Relaxed structures: Rb5CuSe3

Biaxial strain was applied to Rb5CuSe3 in the (11-20) plane. Positive strain is tensile. Indices refer to the conventional cell of the ordered crystal (P-62m). The atoms and the rest of the lattice relaxed, so that the only stress is the imposed one.

Rb5CuSe3 (P-62m), relaxed in r2SCAN:
{"group": "P-62m", "cell": {"a": 9.021, "c": 5.106}, "sites": [["Cu", "1a", 0, 0, 0], ["Rb", "2c", "1/3", "2/3", 0], ["Rb", "3g", 0, 0.7387, 0.5], ["Se", "3f", 0, 0.269, 0]]}

Rb5CuSe3 (P-62m), +1% biaxial strain in the (11-20) plane, relaxed in PBE:
{"group": "Amm2", "cell": {"a": 5.241, "b": 15.929, "c": 9.033}, "sites": [["Cu", "2a", 0, 0, 0.0006], ["Rb", "2b", 0.5, 0, 0.7382], ["Rb", "4d", 0, 0.1682, 0.4995], ["Rb", "4e", 0.5, 0.127, 0.1286], ["Se", "2a", 0, 0, 0.2717], ["Se", "4d", 0, 0.1333, 0.8666]]}

Rb5CuSe3 (P-62m), +1% biaxial strain in the (11-20) plane, relaxed in r2SCAN:
{"group": "Amm2", "cell": {"a": 5.158, "b": 15.783, "c": 8.948}, "sites": [["Cu", "2a", 0, 0, 0.0007], ["Rb", "2b", 0.5, 0, 0.7353], ["Rb", "4d", 0, 0.1683, 0.4994], ["Rb", "4e", 0.5, 0.1282, 0.1301], ["Se", "2a", 0, 0, 0.2723], ["Se", "4d", 0, 0.1333, 0.8664]]}

Rb5CuSe3 (P-62m), +2% biaxial strain in the (11-20) plane, relaxed in PBE:
{"group": "Amm2", "cell": {"a": 5.293, "b": 16.086, "c": 8.957}, "sites": [["Cu", "2a", 0, 0, 0.0014], ["Rb", "2b", 0.5, 0, 0.7343], ["Rb", "4d", 0, 0.1697, 0.499], ["Rb", "4e", 0.5, 0.1249, 0.1281], ["Se", "2a", 0, 0, 0.275], ["Se", "4d", 0, 0.1322, 0.8675]]}

Rb5CuSe3 (P-62m), +2% biaxial strain in the (11-20) plane, relaxed in r2SCAN:
{"group": "Amm2", "cell": {"a": 5.209, "b": 15.939, "c": 8.869}, "sites": [["Cu", "2a", 0, 0, 0.0016], ["Rb", "2b", 0.5, 0, 0.7314], ["Rb", "4d", 0, 0.1699, 0.4987], ["Rb", "4e", 0.5, 0.1258, 0.1296], ["Se", "2a", 0, 0, 0.2758], ["Se", "4d", 0, 0.1322, 0.8673]]}

Rb5CuSe3 (P-62m), +3% biaxial strain in the (11-20) plane, relaxed in PBE:
{"group": "Amm2", "cell": {"a": 5.345, "b": 16.244, "c": 8.876}, "sites": [["Cu", "2a", 0, 0, 0.0022], ["Rb", "2b", 0.5, 0, 0.7298], ["Rb", "4d", 0, 0.1711, 0.4985], ["Rb", "4e", 0.5, 0.1229, 0.1276], ["Se", "2a", 0, 0, 0.2785], ["Se", "4d", 0, 0.1312, 0.8686]]}

Rb5CuSe3 (P-62m), +3% biaxial strain in the (11-20) plane, relaxed in r2SCAN:
{"group": "Amm2", "cell": {"a": 5.26, "b": 16.095, "c": 8.785}, "sites": [["Cu", "2a", 0, 0, 0.0025], ["Rb", "2b", 0.5, 0, 0.7269], ["Rb", "4d", 0, 0.1714, 0.4979], ["Rb", "4e", 0.5, 0.1235, 0.1292], ["Se", "2a", 0, 0, 0.2797], ["Se", "4d", 0, 0.1311, 0.8684]]}

Rb5CuSe3 (P-62m), +3% biaxial strain in the (11-20) plane, other dimensions held, relaxed in PBE:
{"group": "Amm2", "cell": {"a": 5.345, "b": 16.244, "c": 9.105}, "sites": [["Cu", "2a", 0, 0, 0.0009], ["Rb", "2b", 0.5, 0, 0.7409], ["Rb", "4d", 0, 0.1689, 0.4995], ["Rb", "4e", 0.5, 0.1235, 0.1258], ["Se", "2a", 0, 0, 0.2708], ["Se", "4d", 0, 0.1314, 0.8683]]}

Rb5CuSe3 (P-62m), +3% biaxial strain in the (11-20) plane, other dimensions held, relaxed in r2SCAN:
{"group": "Amm2", "cell": {"a": 5.26, "b": 16.095, "c": 9.022}, "sites": [["Cu", "2a", 0, 0, 0.0009], ["Rb", "2b", 0.5, 0, 0.7389], ["Rb", "4d", 0, 0.169, 0.4992], ["Rb", "4e", 0.5, 0.1241, 0.127], ["Se", "2a", 0, 0, 0.2715], ["Se", "4d", 0, 0.1315, 0.8681]]}
